Relaxed structures from a DFT study of interstitial H near the interface of amorphous HfO2 on amorphous InGaZnO4

They can include metastable forms and reference structures, such as a clean host or a free molecule. Learned potentials proposed many of the starting structures, and made any amorphous part.

A periodic cell (Ga20HHf40In20O160Zn20, charge +1), relaxed in r2SCAN:
261
Lattice="11 0 0 0 11 0 0 0 26.3517" pbc="T T T"
O 7.835 1.025 0.048
O 6.029 8.374 0.125
In 1.737 9.336 0.232
O 5.178 0.082 0.448
O 4.212 5.665 0.531
H 3.243 5.62 0.598
Ga 0.897 4.375 0.723
O 3.416 8.241 0.744
In 9.457 2.204 0.851
O 10.404 5.651 0.938
Zn 5.257 2.027 0.992
O 0.193 8.03 1.101
O 7.616 9.775 1.542
Zn 7.005 7.571 1.645
O 7.176 5.465 1.719
In 4.829 9.59 1.822
O 0.752 10.349 1.831
In 1.901 1.077 1.913
O 1.91 5.497 1.908
In 9.703 9.631 1.851
O 0.904 2.96 2.049
Zn 7.268 0.609 2.065
O 3.697 2.16 2.199
O 6.672 2.468 2.309
Ga 8.99 5.545 2.292
O 8.815 7.493 2.337
Ga 0.604 6.792 2.413
O 9.266 0.88 2.615
O 9.252 3.682 2.643
In 3.593 6.747 2.6
Zn 2.928 3.778 2.885
Zn 6.17 4.226 2.904
O 5.402 7.817 2.856
O 3.19 10.451 2.853
O 1.859 7.867 3.218
O 5.848 10.906 3.389
O 4.487 4.886 3.474
Ga 1.548 9.679 3.601
Zn 4.215 0.948 3.734
O 10.469 5.954 3.654
Zn 8.134 2.496 3.836
In 0.111 3.888 3.828
O 10.366 9.372 3.923
O 1.224 0.677 4.099
In 9.187 7.663 4.537
In 10.19 0.449 4.609
O 2.008 4.122 4.578
O 7.71 6.059 4.565
In 5.88 7.295 4.842
Ga 6.854 10.456 4.834
O 3.715 6.878 4.896
O 6.749 3.342 4.998
O 7.376 8.751 5.006
O 8.166 0.771 5.218
O 10.209 2.678 5.221
O 3.73 1.787 5.393
O 2.077 9.493 5.447
In 3.687 4.832 5.563
Ga 7.28 4.854 5.893
In 2.024 0.665 6.109
Zn 5.425 2.205 6.07
Ga 3.01 8.057 6.097
O 5.969 0.138 6.316
O 5.654 5.668 6.316
O 9.948 7.561 6.494
O 10.965 10.786 6.502
O 4.786 8.493 6.681
Zn 0.416 8.841 6.798
Ga 10.638 3.095 6.972
Ga 7.741 1.024 7.095
O 0.088 4.808 7.438
O 8.35 4.923 7.394
O 1.861 7.452 7.373
Ga 4.888 10.171 7.462
O 1.007 1.962 7.62
O 3.313 4.532 7.579
Ga 9.772 6.136 7.599
O 6.469 2.299 7.691
O 3.152 10.742 7.71
O 9.196 2.201 7.781
Zn 5.544 6.99 7.763
Zn 1.763 5.639 8.094
O 8.458 10.622 8.051
In 10.398 0.418 8.452
O 7.199 7.294 8.692
O 0.603 9.554 8.835
In 7.798 3.501 8.935
O 5.757 10.437 9.031
Zn 2.019 2.294 9.188
Ga 4.203 4.548 9.283
O 4.51 6.459 9.279
O 10.261 6.705 9.34
In 7.564 9.219 9.259
Ga 2.386 10.018 9.262
Zn 5.496 1.408 9.446
O 3.934 2.69 9.557
O 6.099 4.496 10.023
O 3.647 8.919 10.003
O 2.399 5.409 10.111
Ga 10.898 8.364 10.086
O 2.149 0.484 10.293
O 7.173 1.977 10.274
O 10.093 0.946 10.418
O 9.028 3.989 10.588
In 6.334 6.616 10.57
Ga 3.151 7.156 10.556
O 9.271 9.064 10.606
Ga 9.636 5.713 10.787
O 1.339 2.769 10.965
O 1.395 7.919 11.082
O 6.487 8.793 11.091
Ga 4.915 9.852 11.118
O 5.058 0.679 11.309
In 8.306 0.663 11.364
Zn 0.646 0.616 11.573
In 3.389 1.848 11.588
Ga 1.704 4.427 11.648
O 8.185 6.452 11.626
Zn 6.756 3.348 11.709
O 0.001 5.231 11.916
O 4.543 6.76 11.892
O 3.496 3.931 12.142
In 9.865 3.238 12.446
In 8.577 8.457 12.556
O 0.275 9.952 12.569
O 4.222 9.419 12.792
O 7.924 2.177 12.889
Ga 4.464 5.237 12.894
Ga 1.05 8.329 12.973
O 8.071 10.513 13.03
O 10.768 1.558 13.201
O 6.189 4.54 13.152
O 2.637 1.012 13.332
O 10.383 7.489 13.371
O 2.008 6.692 13.453
Zn 5.509 8.254 13.492
O 1.169 3.919 13.595
Zn 7.765 5.801 13.721
O 7.211 7.63 13.848
O 9.382 4.604 13.991
Zn 10.261 10.72 13.956
Hf 0.216 5.726 14.135
Zn 3.27 10.32 14.161
Hf 1.42 2.123 14.465
Hf 7.419 0.973 14.625
O 4.254 5.514 14.724
O 1.841 8.854 14.748
O 5.652 2.259 15.059
Hf 2.982 7.128 15.273
O 4.703 8.212 15.327
Hf 5.673 4.237 15.391
O 8.964 10.884 15.397
O 0.664 0.315 15.526
O 8.426 2.359 15.725
O 7.341 5.212 15.691
O 6.087 10.83 15.722
O 2.873 2.617 15.843
O 1.64 5.651 15.838
O 0.085 2.797 15.933
O 10.192 6.015 15.922
O 3.348 10.728 16.066
Hf 9.185 4.267 16.202
Hf 4.516 1.264 16.511
Hf 9.998 1.158 16.581
Hf 1.295 9.729 16.71
Hf 5.831 9.041 16.772
O 7.505 8.04 16.934
O 2.393 7.847 17.143
O 10.796 8.257 17.14
O 5.376 4.279 17.328
Hf 1.757 3.35 17.474
Hf 0.593 6.407 17.453
O 10.876 4.334 17.662
O 10.461 10.599 17.836
O 5.077 7.402 17.912
O 5.842 1.46 18.032
O 8.302 4.616 17.977
Hf 6.744 6.112 18.13
Hf 9.032 8.749 18.141
O 9.322 1.988 18.308
O 3.462 2.271 18.257
O 2.24 10.246 18.352
O 5.091 9.913 18.528
O 1.019 1.961 18.642
O 2.103 5.137 18.562
O 7.945 10.396 18.565
Hf 3.532 8.49 19.002
Hf 5.213 3.212 19.124
O 8.107 7.178 19.202
Hf 9.811 3.794 19.314
O 10.578 6.111 19.334
Hf 9.645 0.43 19.641
Hf 6.296 0.237 19.737
Hf 2.537 0.832 19.658
O 5.842 5.291 19.697
O 1.657 7.758 19.696
O 9.965 8.888 19.991
O 6.829 2.498 20.155
O 4.542 1.255 20.368
Hf 1.374 5.751 20.38
O 0.486 0.162 20.614
O 8.634 4.79 20.578
O 2.974 9.913 20.618
O 4.141 3.824 20.747
O 0.422 4.015 20.734
O 4.265 7.598 20.664
O 9.667 2.206 20.773
O 8.09 0.159 20.926
Hf 9.247 6.714 20.918
Hf 0.787 9.111 21.038
O 2.251 1.98 21.368
Hf 4.672 5.709 21.541
O 5.962 9.918 21.453
Hf 7.51 3.533 21.725
O 0.155 7.011 21.768
Hf 0.365 2.22 21.867
O 7.864 7.814 21.879
O 2.55 5.932 21.99
Hf 4.162 9.213 22.242
Hf 4.113 2.298 22.26
O 6.489 5.198 22.304
Hf 7.876 9.776 22.399
O 2.07 8.675 22.612
O 10.05 9.546 22.577
O 3.988 0.211 22.839
O 6.138 2.396 22.858
O 8.936 5.671 22.914
O 4.143 4.27 23.138
O 5.072 7.377 23.127
O 8.677 2.91 23.26
O 0.615 0.817 23.464
O 0.378 3.392 23.526
Hf 1.522 6.949 23.453
Hf 7.208 6.72 23.573
O 8.499 0.121 24.002
O 7.242 8.747 24.131
O 3.279 2.157 24.282
Hf 9.698 4.408 24.331
Hf 10.386 10.425 24.368
O 6.104 0.27 24.533
O 3.924 9.265 24.547
Hf 7.283 1.967 24.561
O 0.071 6.031 24.617
O 2.939 6.319 24.734
Hf 4.113 0.256 24.859
O 0.599 8.641 24.889
Hf 1.188 2.077 25.016
O 5.815 5.792 24.971
Hf 4.055 4.239 25.063
O 8.435 6.34 25.325
Hf 4.53 7.438 25.325
O 8.267 3.561 25.643
O 5.579 2.992 25.675
Hf 7.242 10.009 25.791
O 10.754 0.848 25.913
Hf 10.131 7.296 25.873
O 9.278 9.267 25.902
O 10.763 3.376 25.963
O 2.282 3.723 25.987
O 2.368 0.421 26.101
Zn 7.025 4.93 26.23

A periodic cell (Ga20HHf40In20O160Zn20, charge +1), relaxed in r2SCAN:
261
Lattice="11 0 0 0 11 0 0 0 26.3517" pbc="T T T"
O 7.846 1.031 0.071
O 6.061 8.374 0.099
In 1.721 9.3 0.23
O 4.398 5.739 0.44
O 5.157 0.074 0.452
H 2.911 3.128 0.635
O 3.439 8.27 0.671
Ga 0.823 4.359 0.801
In 9.518 2.195 0.864
O 10.324 5.579 0.899
Zn 5.309 1.993 0.968
O 0.216 7.933 1.123
O 7.611 9.768 1.539
Zn 6.982 7.535 1.633
O 7.183 5.445 1.715
In 4.827 9.572 1.825
O 0.73 10.277 1.833
In 1.82 1.034 1.929
In 9.686 9.564 1.867
O 3.589 2.234 2.043
O 0.713 2.851 2.017
O 1.83 5.382 2.006
Zn 7.294 0.596 2.085
In 3.652 6.593 2.217
Ga 8.985 5.539 2.296
O 8.792 7.483 2.339
O 6.585 2.413 2.386
Ga 0.665 6.801 2.518
O 9.267 0.861 2.629
O 9.207 3.678 2.674
O 5.354 7.768 2.801
O 3.185 10.495 2.809
Zn 6.19 4.223 2.913
Zn 2.962 3.751 3.023
O 2.008 7.857 3.135
O 5.832 10.873 3.382
O 4.499 4.888 3.484
Ga 1.606 9.634 3.591
Zn 4.233 0.975 3.659
O 10.466 5.952 3.667
In 0.082 3.865 3.832
Zn 8.135 2.467 3.87
O 10.353 9.311 3.932
O 1.211 0.642 4.086
O 7.671 6.023 4.541
In 10.18 0.397 4.605
O 1.972 4.036 4.641
In 9.123 7.643 4.55
In 5.789 7.228 4.783
Ga 6.815 10.416 4.843
O 6.754 3.315 5.017
O 3.671 6.846 4.953
O 7.292 8.696 4.989
O 8.151 0.717 5.218
O 10.188 2.644 5.22
O 3.732 1.782 5.323
O 2.087 9.476 5.434
In 3.647 4.853 5.599
Ga 7.262 4.84 5.897
In 2.024 0.656 6.088
Zn 5.414 2.19 6.056
Ga 2.998 8.041 6.131
O 5.945 0.127 6.317
O 5.639 5.637 6.33
O 9.914 7.549 6.496
O 10.966 10.766 6.495
O 4.764 8.49 6.713
Zn 0.389 8.826 6.799
Ga 10.628 3.081 6.965
Ga 7.725 1.007 7.09
O 0.07 4.797 7.433
O 8.337 4.911 7.394
O 1.821 7.458 7.398
Ga 4.873 10.164 7.475
O 1.001 1.949 7.607
O 3.269 4.514 7.603
Ga 9.753 6.125 7.603
O 6.453 2.282 7.689
O 3.139 10.755 7.705
O 9.184 2.187 7.774
Zn 5.552 6.988 7.751
O 8.451 10.606 8.044
Zn 1.731 5.64 8.12
In 10.389 0.411 8.444
O 7.204 7.282 8.691
O 0.59 9.557 8.838
In 7.788 3.489 8.93
O 5.752 10.435 9.038
Zn 2.014 2.293 9.176
Ga 4.192 4.546 9.288
O 4.507 6.455 9.271
O 10.262 6.697 9.339
In 7.559 9.209 9.258
Ga 2.373 10.019 9.257
Zn 5.489 1.408 9.445
O 3.927 2.686 9.557
O 6.091 4.488 10.023
O 3.641 8.92 9.991
O 2.394 5.412 10.12
Ga 10.894 8.36 10.085
O 2.144 0.484 10.29
O 7.169 1.97 10.271
O 10.086 0.942 10.411
O 9.024 3.983 10.58
In 6.33 6.607 10.564
Ga 3.151 7.158 10.551
O 9.265 9.057 10.605
Ga 9.63 5.707 10.785
O 1.334 2.771 10.956
O 1.393 7.92 11.076
O 6.48 8.785 11.087
Ga 4.912 9.852 11.107
O 5.056 0.678 11.311
In 8.301 0.657 11.358
Zn 0.64 0.615 11.565
In 3.384 1.845 11.582
Ga 1.701 4.424 11.649
O 8.181 6.447 11.624
Zn 6.752 3.343 11.706
O 10.994 5.226 11.915
O 4.543 6.756 11.888
O 3.494 3.926 12.14
In 9.862 3.234 12.44
In 8.574 8.452 12.555
O 0.273 9.95 12.561
O 4.216 9.415 12.779
O 7.923 2.173 12.883
Ga 4.463 5.232 12.89
Ga 1.051 8.328 12.966
O 8.063 10.508 13.023
O 10.767 1.556 13.197
O 6.189 4.535 13.15
O 2.636 1.01 13.329
O 2.007 6.689 13.443
O 10.383 7.488 13.366
Zn 5.506 8.248 13.474
O 1.169 3.917 13.593
Zn 7.761 5.797 13.72
O 7.207 7.626 13.845
O 9.379 4.599 13.988
Zn 10.264 10.715 13.951
Hf 0.214 5.726 14.129
Zn 3.273 10.318 14.153
Hf 1.42 2.12 14.461
Hf 7.418 0.967 14.616
O 4.254 5.509 14.72
O 1.844 8.852 14.739
O 5.652 2.252 15.052
Hf 2.986 7.128 15.262
O 4.706 8.209 15.314
Hf 5.673 4.231 15.388
O 8.962 10.874 15.388
O 0.665 0.308 15.519
O 8.426 2.352 15.717
O 7.34 5.209 15.694
O 6.088 10.827 15.718
O 2.872 2.608 15.843
O 1.642 5.653 15.825
O 0.085 2.785 15.931
O 10.192 6.011 15.917
O 3.35 10.723 16.061
Hf 9.19 4.259 16.193
Hf 4.522 1.258 16.508
Hf 9.996 1.146 16.57
Hf 1.307 9.727 16.706
Hf 5.837 9.034 16.759
O 7.516 8.045 16.922
O 2.403 7.844 17.135
O 10.806 8.253 17.132
O 5.375 4.259 17.323
Hf 0.602 6.403 17.441
Hf 1.762 3.338 17.475
O 10.887 4.331 17.649
O 10.472 10.595 17.832
O 5.088 7.395 17.9
O 5.848 1.453 18.029
O 8.311 4.604 17.969
Hf 6.753 6.1 18.119
Hf 9.042 8.744 18.132
O 9.333 1.983 18.299
O 3.469 2.26 18.258
O 2.249 10.244 18.352
O 2.119 5.127 18.549
O 5.102 9.907 18.521
O 7.962 10.394 18.566
O 1.027 1.966 18.665
Hf 3.548 8.483 18.995
Hf 5.216 3.202 19.13
O 8.123 7.165 19.183
Hf 9.823 3.79 19.3
O 10.597 6.101 19.325
Hf 9.653 0.428 19.634
Hf 6.305 0.235 19.734
Hf 2.558 0.826 19.664
O 5.841 5.281 19.679
O 1.673 7.75 19.687
O 9.983 8.871 19.983
O 6.841 2.485 20.146
O 4.556 1.253 20.37
Hf 1.397 5.741 20.368
O 0.489 0.157 20.617
O 8.648 4.782 20.566
O 2.982 9.906 20.618
O 0.439 4.005 20.72
O 4.276 7.59 20.654
O 9.662 2.211 20.77
O 4.161 3.813 20.771
O 8.103 0.157 20.927
Hf 9.272 6.705 20.899
Hf 0.804 9.101 21.028
O 2.272 1.967 21.378
O 5.975 9.908 21.444
Hf 4.699 5.704 21.546
Hf 7.543 3.505 21.713
Hf 0.38 2.216 21.838
O 0.18 7 21.757
O 7.883 7.81 21.848
O 2.571 5.911 21.978
Hf 4.18 9.202 22.241
Hf 4.129 2.307 22.293
O 6.534 5.185 22.265
Hf 7.882 9.763 22.388
O 2.081 8.664 22.609
O 10.052 9.524 22.576
O 4.018 0.209 22.836
O 6.165 2.386 22.861
O 8.988 5.666 22.895
O 5.102 7.365 23.1
O 4.198 4.278 23.18
O 8.698 2.905 23.274
O 0.596 0.777 23.447
Hf 1.546 6.932 23.439
O 0.42 3.367 23.501
Hf 7.25 6.708 23.537
O 8.501 0.099 24.018
O 7.267 8.736 24.119
O 3.238 2.128 24.286
Hf 9.731 4.4 24.327
Hf 10.376 10.377 24.368
O 3.946 9.25 24.516
O 6.111 0.279 24.556
Hf 7.305 1.965 24.576
O 0.112 6.006 24.623
O 2.975 6.282 24.695
Hf 4.111 0.229 24.855
O 5.886 5.762 24.878
O 0.6 8.611 24.892
Hf 1.188 1.988 24.962
Hf 4.176 4.386 25.121
O 8.458 6.311 25.295
Hf 4.577 7.42 25.327
O 5.619 3.013 25.68
O 8.337 3.543 25.676
Hf 7.26 10.003 25.788
O 10.744 0.823 25.903
O 10.882 3.373 25.903
Hf 10.146 7.251 25.882
O 9.292 9.231 25.918
O 2.344 0.384 26.088
Zn 7.049 4.926 26.226
O 2.441 3.596 26.253

A periodic cell (Ga20HHf40In20O160Zn20, charge +1), relaxed in r2SCAN:
261
Lattice="11 0 0 0 11 0 0 0 26.3517" pbc="T T T"
O 7.875 1.005 0.053
O 6.057 8.355 0.103
In 1.714 9.301 0.245
H 3.013 4.801 0.388
O 5.173 0.077 0.459
O 4.255 5.699 0.487
O 3.432 8.27 0.693
Ga 0.814 4.368 0.803
In 9.53 2.179 0.865
O 10.309 5.568 0.887
Zn 5.258 2.02 0.997
O 0.205 7.937 1.131
O 7.607 9.763 1.542
Zn 6.986 7.533 1.638
O 7.176 5.442 1.716
In 4.838 9.577 1.834
O 0.738 10.303 1.831
In 1.88 1.046 1.915
In 9.688 9.583 1.868
O 0.76 2.853 2.011
Zn 7.283 0.602 2.062
O 1.787 5.394 2.089
O 3.665 2.157 2.179
O 6.647 2.439 2.331
Ga 8.979 5.533 2.304
In 3.622 6.624 2.322
O 8.795 7.479 2.336
Ga 0.636 6.823 2.545
O 9.271 0.853 2.618
O 9.237 3.675 2.67
O 5.363 7.772 2.814
O 3.194 10.462 2.83
Zn 6.172 4.212 2.905
Zn 2.949 3.734 2.968
O 1.977 7.876 3.165
O 5.846 10.884 3.387
O 4.488 4.873 3.479
Ga 1.596 9.659 3.603
Zn 4.226 0.944 3.718
O 10.445 5.956 3.684
In 0.107 3.872 3.828
Zn 8.136 2.474 3.853
O 10.351 9.32 3.93
O 1.223 0.638 4.092
O 7.67 6.026 4.542
In 10.188 0.412 4.603
O 1.992 3.997 4.638
In 9.127 7.646 4.553
In 5.803 7.238 4.798
Ga 6.834 10.423 4.84
O 3.674 6.838 4.926
O 6.749 3.311 5.009
O 7.306 8.702 4.995
O 8.161 0.728 5.215
O 10.201 2.649 5.214
O 3.734 1.751 5.384
O 2.074 9.469 5.451
In 3.654 4.831 5.582
Ga 7.262 4.836 5.891
In 2.019 0.651 6.106
Zn 5.419 2.187 6.069
Ga 2.996 8.028 6.115
O 5.964 0.117 6.322
O 5.638 5.635 6.325
O 9.92 7.551 6.498
O 10.961 10.77 6.498
O 4.765 8.48 6.697
Zn 0.397 8.827 6.796
Ga 10.632 3.078 6.962
Ga 7.733 1.004 7.089
O 0.073 4.794 7.432
O 8.338 4.91 7.388
O 1.83 7.444 7.391
Ga 4.876 10.155 7.467
O 0.998 1.946 7.62
O 3.282 4.51 7.595
Ga 9.758 6.122 7.598
O 6.462 2.279 7.693
O 3.144 10.741 7.714
O 9.188 2.187 7.773
Zn 5.547 6.98 7.751
Zn 1.741 5.629 8.109
O 8.455 10.608 8.052
In 10.392 0.41 8.449
O 7.198 7.279 8.689
O 0.594 9.553 8.837
In 7.792 3.487 8.927
O 5.75 10.424 9.035
Zn 2.019 2.287 9.181
Ga 4.196 4.539 9.282
O 4.505 6.45 9.271
O 10.258 6.693 9.337
In 7.559 9.205 9.255
Ga 2.378 10.01 9.262
Zn 5.492 1.397 9.442
O 3.931 2.679 9.559
O 6.093 4.486 10.02
O 3.642 8.912 10
O 2.395 5.402 10.118
Ga 10.893 8.354 10.079
O 2.148 0.476 10.295
O 7.169 1.969 10.27
O 10.085 0.944 10.416
O 9.019 3.981 10.583
In 6.329 6.605 10.563
Ga 3.149 7.149 10.55
O 9.267 9.054 10.602
Ga 9.63 5.704 10.784
O 1.335 2.761 10.962
O 1.391 7.912 11.075
O 6.485 8.781 11.09
Ga 4.914 9.844 11.111
O 5.061 0.67 11.311
In 8.296 0.653 11.356
Zn 0.641 0.614 11.566
In 3.39 1.838 11.584
Ga 1.703 4.416 11.647
O 8.18 6.442 11.624
Zn 6.754 3.343 11.701
O 10.996 5.22 11.912
O 4.542 6.752 11.887
O 3.495 3.919 12.143
In 9.861 3.228 12.436
In 8.572 8.45 12.55
O 0.276 9.95 12.562
O 4.221 9.411 12.787
O 7.921 2.17 12.883
Ga 4.462 5.23 12.888
Ga 1.051 8.326 12.963
O 8.065 10.506 13.024
O 6.188 4.532 13.149
O 10.768 1.555 13.202
O 2.643 1.009 13.334
O 2.008 6.691 13.444
O 10.383 7.485 13.362
Zn 5.511 8.247 13.484
O 1.172 3.916 13.593
Zn 7.763 5.794 13.711
O 7.212 7.624 13.848
Zn 10.261 10.713 13.948
O 9.381 4.596 13.984
Hf 0.216 5.724 14.124
Zn 3.272 10.315 14.157
Hf 1.422 2.119 14.46
Hf 7.417 0.967 14.615
O 4.253 5.512 14.718
O 1.843 8.852 14.742
O 5.651 2.254 15.056
Hf 2.983 7.129 15.264
O 4.706 8.21 15.323
Hf 5.673 4.233 15.383
O 8.961 10.874 15.387
O 0.666 0.308 15.519
O 8.427 2.353 15.714
O 7.341 5.209 15.686
O 6.087 10.829 15.72
O 2.873 2.609 15.845
O 1.64 5.652 15.825
O 0.089 2.786 15.933
O 10.19 6.011 15.911
O 3.35 10.722 16.066
Hf 9.186 4.261 16.187
Hf 4.519 1.259 16.509
Hf 9.996 1.148 16.566
Hf 1.303 9.728 16.706
Hf 5.831 9.04 16.767
O 7.503 8.034 16.928
O 2.396 7.847 17.138
O 10.799 8.255 17.127
O 5.378 4.276 17.321
Hf 0.594 6.404 17.435
Hf 1.759 3.342 17.474
O 10.879 4.331 17.65
O 10.471 10.597 17.826
O 5.08 7.407 17.912
O 5.85 1.459 18.031
O 8.303 4.607 17.964
Hf 6.75 6.114 18.113
Hf 9.037 8.745 18.13
O 9.326 1.977 18.296
O 3.47 2.263 18.258
O 2.243 10.248 18.357
O 2.11 5.133 18.546
O 5.095 9.919 18.528
O 7.95 10.392 18.555
O 1.026 1.971 18.667
Hf 3.539 8.496 19.003
Hf 5.223 3.214 19.119
O 8.119 7.172 19.189
Hf 9.807 3.783 19.292
O 10.584 6.116 19.317
Hf 9.652 0.417 19.631
Hf 6.303 0.241 19.733
Hf 2.553 0.831 19.663
O 5.837 5.301 19.679
O 1.669 7.76 19.696
O 9.976 8.909 19.975
O 6.837 2.495 20.153
O 4.554 1.255 20.378
Hf 1.383 5.749 20.361
O 0.49 0.17 20.62
O 8.636 4.779 20.56
O 2.981 9.92 20.628
O 4.156 3.816 20.742
O 0.423 4.01 20.714
O 4.277 7.614 20.667
O 9.654 2.205 20.762
O 8.097 0.149 20.919
Hf 9.259 6.692 20.902
Hf 0.793 9.112 21.036
O 2.268 1.978 21.38
Hf 4.694 5.716 21.524
O 5.965 9.923 21.466
Hf 7.539 3.511 21.728
O 0.163 7.002 21.75
Hf 0.371 2.224 21.825
O 7.883 7.801 21.859
O 2.564 5.923 21.959
Hf 4.131 2.305 22.266
O 6.515 5.184 22.273
Hf 4.175 9.209 22.257
Hf 7.883 9.759 22.387
O 2.075 8.673 22.614
O 10.067 9.522 22.569
O 3.982 0.24 22.866
O 6.16 2.386 22.868
O 8.963 5.638 22.901
O 4.182 4.27 23.121
O 5.115 7.364 23.107
O 8.702 2.89 23.273
O 0.603 0.782 23.449
Hf 1.532 6.937 23.435
O 0.416 3.365 23.494
Hf 7.226 6.708 23.55
O 8.509 0.091 24
O 7.277 8.732 24.119
Hf 9.739 4.389 24.326
O 3.254 2.211 24.367
Hf 10.374 10.364 24.374
O 6.121 0.262 24.548
O 3.966 9.259 24.53
Hf 7.32 1.944 24.579
O 0.092 6.009 24.616
O 2.979 6.323 24.647
Hf 4.127 0.236 24.879
Hf 1.185 1.972 24.945
O 5.852 5.739 24.924
O 0.599 8.606 24.901
Hf 4.205 4.294 25.044
O 8.437 6.319 25.301
Hf 4.537 7.401 25.353
O 5.65 2.975 25.675
O 8.357 3.532 25.677
Hf 7.256 9.986 25.791
O 10.755 0.794 25.892
O 10.903 3.334 25.909
Hf 10.135 7.245 25.89
O 9.289 9.227 25.916
O 2.355 0.395 26.088
Zn 7.076 4.911 26.229
O 2.477 4.036 26.262
